Relaxed crystal structures

RhNbF8 (R-3m), relaxed in r2SCAN+rVV10:
{"group": "R-3m", "cell": {"a": 6.093, "c": 10.953}, "sites": [["Rh", "3a", 0, 0, 0], ["Nb", "3b", 0, 0, 0.5], ["F", "6c", 0, 0, 0.3275], ["F", "18h", 0.1445, 0.8555, 0.1133]]}

RhNbF8 (P-1), relaxed in r2SCAN+rVV10:
{"group": "P-1", "cell": {"a": 5.045, "b": 5.044, "c": 11.12, "alpha": 89.45, "beta": 105.6, "gamma": 90.27}, "sites": [["Rh", "1a", 0, 0, 0], ["Rh", "1e", 0.5, 0.5, 0], ["Nb", "2i", 0.4016, 0.2518, 0.3208], ["F", "2i", 0.1337, 0.3347, 0.9431], ["F", "2i", 0.635, 0.1653, 0.9495], ["F", "2i", 0.0805, 0.1213, 0.1746], ["F", "2i", 0.5474, 0.3794, 0.1739], ["F", "2i", 0.1931, 0.5613, 0.2918], ["F", "2i", 0.5895, 0.948, 0.2974], ["F", "2i", 0.6961, 0.4061, 0.4324], ["F", "2i", 0.2276, 0.0971, 0.4289]]}

RhNbF8 (C2/m), relaxed in r2SCAN+rVV10:
{"group": "C2/m", "cell": {"a": 9.257, "b": 5.623, "c": 4.725, "beta": 90.23}, "sites": [["Rh", "2a", 0, 0, 0], ["Nb", "2d", 0, 0.5, 0.5], ["F", "4i", 0.1583, 0, 0.7359], ["F", "4i", 0.3361, 0, 0.2769], ["F", "8j", 0.0799, 0.2576, 0.2471]]}

RhNbF8 (P-1), relaxed in r2SCAN+rVV10:
{"group": "P-1", "cell": {"a": 6.941, "b": 4.943, "c": 7.315, "alpha": 98.58, "beta": 88.12, "gamma": 94.02}, "sites": [["Rh", "1a", 0, 0, 0], ["Rh", "1d", 0.5, 0, 0], ["Nb", "2i", 0.2511, 0.5936, 0.3181], ["F", "2i", 0.2578, 1.0503, 0.8809], ["F", "2i", 0.0466, 0.3684, 0.1446], ["F", "2i", 0.0783, 0.8609, 0.2263], ["F", "2i", 0.3894, 0.2184, 0.2226], ["F", "2i", 0.3587, 0.6575, 0.0579], ["F", "2i", 0.2141, 0.8527, 0.5211], ["F", "2i", 0.1561, 0.3515, 0.4724], ["F", "2i", 0.5089, 0.6841, 0.3644]]}

RhNbF8 (P21/c), relaxed in r2SCAN+rVV10:
{"group": "P2_1/n", "cell": {"a": 7.201, "b": 10.741, "c": 7.109, "beta": 88.23}, "sites": [["Rh", "2a", 0, 0, 0], ["Rh", "2d", 0, 0, 0.5], ["Nb", "4e", 0.3713, 0.1879, 0.2506], ["F", "4e", 0.8869, 0.0281, 0.2543], ["F", "4e", 0.2339, 0.0914, 0.0385], ["F", "4e", 0.2486, 0.0423, 0.3939], ["F", "4e", 0.1207, 0.8489, 0.0923], ["F", "4e", 0.0676, 0.8255, 0.4367], ["F", "4e", 0.0515, 0.3877, 0.5985], ["F", "4e", 0.532, 0.1523, 0.4416], ["F", "4e", 0.1253, 0.2434, 0.2656]]}

RhNbF8 (P-1), relaxed in r2SCAN+rVV10:
{"group": "P-1", "cell": {"a": 5.181, "b": 9.746, "c": 10.857, "alpha": 90.74, "beta": 78.37, "gamma": 90}, "sites": [["Rh", "1a", 0, 0, 0], ["Rh", "1c", 0, 0.5, 0], ["Rh", "2i", 0.4947, 0.2515, 0.004], ["Nb", "2i", 0.0836, 0.129, 0.3227], ["Nb", "2i", 0.566, 0.6247, 0.3187], ["F", "2i", 0.1922, 0.1699, 0.9461], ["F", "2i", 0.2003, 0.6667, 0.9401], ["F", "2i", 0.6918, 0.0818, 0.9483], ["F", "2i", 0.7014, 0.5787, 0.9383], ["F", "2i", 0.9056, 0.07, 0.1753], ["F", "2i", 0.3857, 0.1782, 0.1755], ["F", "2i", 0.3947, 0.6801, 0.1694], ["F", "2i", 0.8742, 0.5781, 0.1709], ["F", "2i", 0.9453, 0.2988, 0.2926], ["F", "2i", 0.446, 0.451, 0.2841], ["F", "2i", 0.2441, 0.9571, 0.2991], ["F", "2i", 0.7318, 0.7947, 0.3024], ["F", "2i", 0.2835, 0.1934, 0.4325], ["F", "2i", 0.792, 0.0685, 0.4338], ["F", "2i", 0.7492, 0.5596, 0.434], ["F", "2i", 0.2612, 0.6832, 0.4231]]}

RhNbF8 (P-1), relaxed in r2SCAN+rVV10:
{"group": "P-1", "cell": {"a": 5.226, "b": 9.675, "c": 21.125, "alpha": 90.99, "beta": 92.91, "gamma": 90.03}, "sites": [["Rh", "2i", 0.7286, 0.8782, 0.0831], ["Rh", "2i", 0.7252, 0.3772, 0.0863], ["Rh", "2i", 0.2256, 0.1284, 0.0858], ["Rh", "2i", 0.2285, 0.6272, 0.0826], ["Nb", "2i", 0.9722, 0.0064, 0.246], ["Nb", "2i", 0.4579, 0.5036, 0.2459], ["Nb", "2i", 0.9678, 0.7509, 0.4271], ["Nb", "2i", 0.5021, 0.2518, 0.4269], ["F", "2i", 0.7412, 0.79, -0.0017], ["F", "2i", 0.7583, 0.2903, 0.0021], ["F", "2i", 0.8957, 0.0473, 0.0547], ["F", "2i", 0.8952, 0.5439, 0.0556], ["F", "2i", 0.3961, 0.9596, 0.0556], ["F", "2i", 0.3955, 0.4557, 0.0549], ["F", "2i", 0.5602, 0.7096, 0.1113], ["F", "2i", 0.5564, 0.2096, 0.116], ["F", "2i", 0.0613, 0.7983, 0.1103], ["F", "2i", 0.0553, 0.2975, 0.1161], ["F", "2i", 0.7163, 0.9534, 0.171], ["F", "2i", 0.1962, 0.052, 0.1716], ["F", "2i", 0.2133, 0.5573, 0.1699], ["F", "2i", 0.6946, 0.4588, 0.1727], ["F", "2i", 0.832, 0.181, 0.2322], ["F", "2i", 0.3331, 0.3264, 0.2271], ["F", "2i", 0.1044, 0.8301, 0.2332], ["F", "2i", 0.606, 0.6771, 0.2383], ["F", "2i", 0.2345, 0.0652, 0.3009], ["F", "2i", 0.7375, 0.9517, 0.3024], ["F", "2i", 0.6958, 0.4446, 0.3065], ["F", "2i", 0.1997, 0.5579, 0.2963], ["F", "2i", 0.8598, 0.9287, 0.4469], ["F", "2i", 0.1026, 0.5743, 0.4356], ["F", "2i", 0.1742, 0.8078, 0.3648], ["F", "2i", 0.6844, 0.6998, 0.3772], ["F", "2i", 0.6199, 0.4289, 0.4474], ["F", "2i", 0.3706, 0.0756, 0.4365], ["F", "2i", 0.764, 0.1991, 0.3771], ["F", "2i", 0.2709, 0.3101, 0.3648], ["F", "2i", 0.2615, 0.7962, 0.4945], ["F", "2i", 0.7644, 0.7029, 0.5056]]}

RhNbF8 (P-1), relaxed in r2SCAN+rVV10:
{"group": "P-1", "cell": {"a": 14.609, "b": 14.643, "c": 7.153, "alpha": 78.7, "beta": 80.47, "gamma": 54.58}, "sites": [["Rh", "2i", 0.0382, 0.157, -0.0515], ["Rh", "2i", 0.0358, 0.1581, 0.449], ["Rh", "2i", 0.2045, 0.8562, -0.0125], ["Rh", "2i", 0.2045, 0.8535, 0.4875], ["Nb", "2i", 0.2564, 0.1848, 0.6078], ["Nb", "2i", 0.4279, 0.8793, 0.1663], ["Nb", "2i", 0.3534, 0.5659, 0.2858], ["Nb", "2i", 0.8879, 0.4443, 0.1314], ["F", "2i", 0.9422, 0.1043, 0.073], ["F", "2i", 0.1608, 0.0082, 0.8734], ["F", "2i", 0.8885, 0.2006, 0.3887], ["F", "2i", 0.0846, 0.0033, 0.5645], ["F", "2i", 0.1056, 0.1103, 0.1956], ["F", "2i", 0.9688, 0.206, 0.7036], ["F", "2i", 0.1338, 0.9054, 0.2414], ["F", "2i", 0.2751, 0.8046, 0.7339], ["F", "2i", 0.1414, 0.2018, 0.8334], ["F", "2i", 0.1833, 0.1226, 0.4956], ["F", "2i", 0.9186, 0.3109, 0.0095], ["F", "2i", -0.0234, 0.3164, 0.3456], ["F", "2i", 0.3494, 0.8279, 0.0418], ["F", "2i", 0.3034, 0.9047, 0.379], ["F", "2i", 0.253, 0.6997, 0.0864], ["F", "2i", 0.3191, 0.6983, 0.417], ["F", "2i", 0.1334, 0.3199, 0.5029], ["F", "2i", 0.346, 0.0311, 0.6929], ["F", "2i", 0.3022, 0.2376, 0.7593], ["F", "2i", 0.3489, 0.1746, 0.3944], ["F", "2i", 0.3148, 1.0255, 0.0711], ["F", "2i", 0.5047, 0.7324, 0.2888], ["F", "2i", 0.4759, 0.9311, 0.3155], ["F", "2i", 0.5276, 0.8537, -0.0417], ["F", "2i", 0.4651, 0.5798, 0.1475], ["F", "2i", 0.214, 0.6008, 0.3983], ["F", "2i", 0.437, 0.4636, 0.4831], ["F", "2i", 0.3676, 0.4671, 0.1423], ["F", "2i", 0.0338, 0.3902, 0.0236], ["F", "2i", 0.7624, 0.4424, 0.2241], ["F", "2i", 0.8705, 0.5369, 0.2923], ["F", "2i", 0.8202, 0.5463, -0.0782]]}

RhNbF8 (C2/c), relaxed in r2SCAN+rVV10:
{"group": "C2/c", "cell": {"a": 5.21, "b": 9.008, "c": 9.622, "beta": 93.94}, "sites": [["Rh", "4a", 0, 0, 0], ["Nb", "4e", 0, 0.3171, 0.25], ["F", "8f", 0.0306, 0.2123, 0.0544], ["F", "8f", 0.1684, 0.4579, 0.3944], ["F", "8f", 0.2056, 0.0696, 0.8463], ["F", "8f", 0.2228, 0.3066, 0.7199]]}

RhNbF8 (P2221), relaxed in r2SCAN+rVV10:
{"group": "P222_1", "cell": {"a": 4.787, "b": 22.428, "c": 4.577}, "sites": [["Rh", "2c", 0, 0.0614, 0.25], ["Rh", "2d", 0.5, 0.8779, 0.25], ["Nb", "2c", 0, 0.5715, 0.25], ["Nb", "2d", 0.5, 0.2556, 0.25], ["F", "2a", 0.8222, 0, 0], ["F", "2b", 0.858, 0.5, 0], ["F", "4e", 0.1583, 0.1244, 0.5042], ["F", "4e", 0.1704, 0.3763, 0.4988], ["F", "4e", 0.1889, 0.2425, 0.4847], ["F", "4e", 0.3164, 0.4404, 0.9779], ["F", "4e", 0.3266, 0.3081, 0.0019], ["F", "4e", 0.3408, 0.0591, 0.0023], ["F", "4e", 0.3422, 0.1849, 0.0084]]}
